Relaxed crystal structures

YVO4 (I41/amd), relaxed in r2SCAN+rVV10:
{"group": "I4_1/amd", "origin": 2, "cell": {"a": 7.104, "c": 6.275}, "sites": [["Y", "4a", 0, 0.75, 0.125], ["V", "4b", 0, 0.25, 0.375], ["O", "16h", 0, 0.4345, 0.2013]]}

AlVO4 (P3121), relaxed in r2SCAN+rVV10:
{"group": "P3_121", "cell": {"a": 5.167, "c": 11.358}, "sites": [["Al", "3a", 0.4559, 0, "1/3"], ["V", "3b", 0.455, 0, "5/6"], ["O", "6c", 0.4122, 0.2922, 0.3879], ["O", "6c", 0.4096, 0.2846, 0.8841]]}

KHf2V3O12 (R-3c), relaxed in r2SCAN+rVV10:
{"group": "R-3c", "cell": {"a": 9.211, "c": 24.396}, "sites": [["K", "6b", 0, 0, 0], ["Hf", "12c", 0, 0, 0.1461], ["V", "18e", 0.286, 0, 0.25], ["O", "36f", 0.165, 0.966, 0.1934], ["O", "36f", 0.1875, 0.1619, 0.0931]]}

LiMgVO4 (Cmcm), relaxed in r2SCAN+rVV10:
{"group": "Cmcm", "cell": {"a": 5.604, "b": 8.544, "c": 6.194}, "sites": [["Mg", "4a", 0, 0, 0], ["Li", "4c", 0, 0.6623, 0.25], ["V", "4c", 0, 0.3546, 0.25], ["O", "8f", 0, 0.241, 0.0289], ["O", "8g", 0.245, 0.4809, 0.25]]}

NaAlVO4F (C2/c), relaxed in r2SCAN+rVV10:
{"group": "C2/c", "cell": {"a": 6.598, "b": 8.603, "c": 7.01, "beta": 114.47}, "sites": [["Na", "4e", 0, 0.1724, 0.25], ["Al", "4b", 0, 0.5, 0], ["V", "4e", 0, 0.8167, 0.25], ["F", "4e", 0, 0.4345, 0.25], ["O", "8f", 0.2043, 0.0635, 0.9126], ["O", "8f", 0.4021, 0.2007, 0.3915]]}

InVO4 (Cmcm), relaxed in r2SCAN+rVV10:
{"group": "Cmcm", "cell": {"a": 5.743, "b": 8.435, "c": 6.609}, "sites": [["In", "4a", 0, 0, 0], ["V", "4c", 0, 0.3625, 0.25], ["O", "8f", 0, 0.2505, 0.0436], ["O", "8g", 0.2568, 0.4784, 0.25]]}
